Relaxed structures: Fm-3m Pt(100) on Fm-3m MgO(100)

9 cells of Pt(100) on 8 of MgO(100), with [01-1] along [001]; the film is strained by +0.2% and +0.2% in the plane and −0.3% along its normal. The learned potential PET-MAD placed the film on the substrate, for up to three pairs of terminations. DFT then relaxed up to 6 Å on each side of the interface, with the rest of the substrate held and the rest of the film rigid, and the same atoms of each slab alone.

The strained slab of Fm-3m Pt(100) alone (Pt54), relaxed in r2SCAN+rVV10:
54
Lattice="5.9181 5.9181 0 -5.9181 5.9181 0 0 0 23.04" pbc="T T F"
Pt -0.528 1.456 6.7
Pt -2.501 3.428 6.7
Pt 1.445 3.428 6.7
Pt -4.473 5.401 6.7
Pt -0.528 5.401 6.7
Pt 3.418 5.401 6.7
Pt -2.501 7.374 6.7
Pt 1.445 7.374 6.7
Pt -0.528 9.346 6.7
Pt 1.445 1.456 8.618
Pt -0.528 3.428 8.619
Pt 3.418 3.428 8.618
Pt -2.5 5.401 8.618
Pt 1.445 5.401 8.619
Pt 5.39 5.401 8.618
Pt -0.528 7.374 8.618
Pt 3.418 7.374 8.619
Pt 1.445 9.347 8.619
Pt -0.528 1.455 10.559
Pt -2.501 3.428 10.559
Pt 1.445 3.428 10.559
Pt -4.473 5.401 10.559
Pt -0.528 5.401 10.559
Pt 3.417 5.401 10.559
Pt -2.501 7.373 10.559
Pt 1.445 7.374 10.559
Pt -0.528 9.346 10.559
Pt 1.445 1.455 12.494
Pt -0.528 3.428 12.494
Pt 3.417 3.428 12.494
Pt -2.501 5.401 12.494
Pt 1.445 5.401 12.494
Pt 5.39 5.401 12.494
Pt -0.528 7.373 12.494
Pt 3.417 7.373 12.494
Pt 1.445 9.346 12.494
Pt -0.527 1.455 14.447
Pt -2.5 3.427 14.447
Pt 1.445 3.427 14.447
Pt -4.473 5.4 14.447
Pt -0.528 5.4 14.447
Pt 3.418 5.4 14.447
Pt -2.5 7.373 14.447
Pt 1.445 7.373 14.447
Pt -0.528 9.345 14.447
Pt 1.445 1.455 16.351
Pt -0.528 3.428 16.351
Pt 3.417 3.428 16.351
Pt -2.501 5.401 16.351
Pt 1.445 5.401 16.351
Pt 5.39 5.401 16.351
Pt -0.528 7.373 16.351
Pt 3.417 7.373 16.351
Pt 1.445 9.346 16.351
